Relaxed structures: AuSn with Co on 3 of 10 Au sites and Pb on 5 of 10 Sn sites

The cell and atoms relaxed within their starting symmetry. The learned potential PET-MAD chose the sites of any additives.

The crystal (Au7Co3Pb5Sn5), relaxed in r2SCAN:
20
Lattice="6.9372 0.0197 0.0899 0.0212 7.5006 -0.0183 -0.2515 -3.7723 8.5997" pbc="T T T"
Co 0.053 7.46 0.045
Au 3.554 3.755 0.074
Pb 5.878 2.27 0.928
Sn 2.302 1.138 1.054
Au 1.406 3.775 1.772
Co 4.597 -0.025 1.88
Sn 0.175 6.356 2.343
Sn 3.749 5.14 2.629
Co 2.761 -0.03 3.343
Au 6.101 3.867 3.439
Sn 5.014 1.189 4.127
Pb 1.621 2.437 4.351
Au 0.491 -0.119 4.895
Au 4.113 3.582 5.28
Pb 2.966 -1.218 5.879
Pb 6.46 -2.54 6.331
Au 5.296 0.232 6.786
Au 2.06 3.8 7.104
Pb 0.8 1.303 7.741
Sn 4.467 2.619 8.057
